Relaxed crystal structures

LiSiB6 (Cmce), relaxed in r2SCAN+rVV10:
{"group": "Cmce", "cell": {"a": 6.094, "b": 10.971, "c": 8.407}, "sites": [["B", "16g", 0.2347, 0.0794, 0.0315], ["B", "16g", 0.1592, 0.9606, 0.1657], ["B", "8f", 0, 0.1008, 0.1506], ["B", "8f", 0, 0.1521, 0.9438], ["Si", "8f", 0, 0.666, 0.1204], ["Li", "8f", 0, 0.8262, 0.34]]}

LiGeB6 (Cmce), relaxed in r2SCAN+rVV10:
{"group": "Cmce", "cell": {"a": 6.139, "b": 11.146, "c": 8.425}, "sites": [["B", "16g", 0.2324, 0.0778, 0.0311], ["B", "16g", 0.1588, 0.9613, 0.1659], ["B", "8f", 0, 0.0984, 0.1496], ["B", "8f", 0, 0.1486, 0.9443], ["Ge", "8f", 0, 0.668, 0.1197], ["Li", "8f", 0, 0.8262, 0.338]]}

MgGe2B12 (Pnma), relaxed in r2SCAN+rVV10:
{"group": "Pnma", "cell": {"a": 11.158, "b": 6.151, "c": 8.389}, "sites": [["B", "8d", 0.8294, 0.483, 0.0323], ["B", "8d", 0.6743, 0.4809, 0.9703], ["B", "8d", 0.7139, 0.4081, 0.1668], ["B", "8d", 0.791, 0.4083, 0.8332], ["B", "4c", 0.8512, 0.25, 0.1528], ["B", "4c", 0.6556, 0.25, 0.8521], ["B", "4c", 0.8995, 0.25, 0.9429], ["B", "4c", 0.6039, 0.25, 0.0541], ["Ge", "4c", 0.4171, 0.25, 0.0992], ["Ge", "4c", 0.079, 0.25, 0.8674], ["Mg", "4c", 0.5701, 0.25, 0.3394]]}

ZnGe2B12 (Pnma), relaxed in r2SCAN+rVV10:
{"group": "Pnma", "cell": {"a": 11.111, "b": 6.195, "c": 8.311}, "sites": [["B", "8d", 0.8303, 0.4809, 0.0239], ["B", "8d", 0.6745, 0.4782, 0.9628], ["B", "8d", 0.714, 0.4069, 0.162], ["B", "8d", 0.7911, 0.4065, 0.8245], ["B", "4c", 0.8532, 0.25, 0.1447], ["B", "4c", 0.6558, 0.25, 0.8415], ["B", "4c", 0.8989, 0.25, 0.9357], ["B", "4c", 0.6037, 0.25, 0.0463], ["Ge", "4c", 0.4171, 0.25, 0.0976], ["Ge", "4c", 0.0791, 0.25, 0.8812], ["Zn", "4c", 0.5676, 0.25, 0.324]]}

LiSnB6 (Cmce), relaxed in r2SCAN+rVV10:
{"group": "Cmce", "cell": {"a": 6.29, "b": 11.921, "c": 8.633}, "sites": [["B", "16g", 0.2277, 0.0743, 0.0252], ["B", "16g", 0.1601, 0.9698, 0.1654], ["B", "8f", 0, 0.096, 0.1387], ["B", "8f", 0, 0.1352, 0.9369], ["Sn", "8f", 0, 0.6771, 0.1256], ["Li", "8f", 0, 0.8537, 0.3366]]}

B6Sb (R-3m), relaxed in r2SCAN+rVV10:
{"group": "R-3m", "cell": {"a": 6.437, "c": 12.035}, "sites": [["B", "18h", 0.1015, 0.8985, 0.8803], ["B", "18h", 0.1419, 0.8581, 0.0276], ["Sb", "6c", 0, 0, 0.3895]]}

MgGe2B12 (C2/m), relaxed in r2SCAN+rVV10:
{"group": "C2/m", "cell": {"a": 11.159, "b": 6.154, "c": 8.387, "beta": 89.52}, "sites": [["B", "8j", 0.0775, 0.2311, 0.0299], ["B", "8j", 0.962, 0.1581, 0.1654], ["B", "4i", 0.097, 0, 0.1475], ["B", "4i", 0.1483, 0, 0.946], ["B", "8j", 0.4224, 0.2323, 0.532], ["B", "8j", 0.539, 0.1581, 0.6685], ["B", "4i", 0.4014, 0, 0.6534], ["B", "4i", 0.3528, 0, 0.4426], ["Ge", "4i", 0.6664, 0, 0.0996], ["Ge", "4i", 0.8282, 0, 0.6321], ["Mg", "4i", 0.8185, 0, 0.3387]]}

MgGe2B12 (Imma), relaxed in r2SCAN+rVV10:
{"group": "Imma", "cell": {"a": 6.317, "b": 10.853, "c": 8.365}, "sites": [["B", "16j", 0.2229, 0.0754, 0.0377], ["B", "16j", 0.1515, 0.9438, 0.1646], ["B", "8h", 0, 0.0859, 0.1601], ["B", "8h", 0, 0.1653, 0.9686], ["Ge", "8h", 0, 0.6438, 0.6148], ["Mg", "4e", 0, 0.25, 0.6791]]}
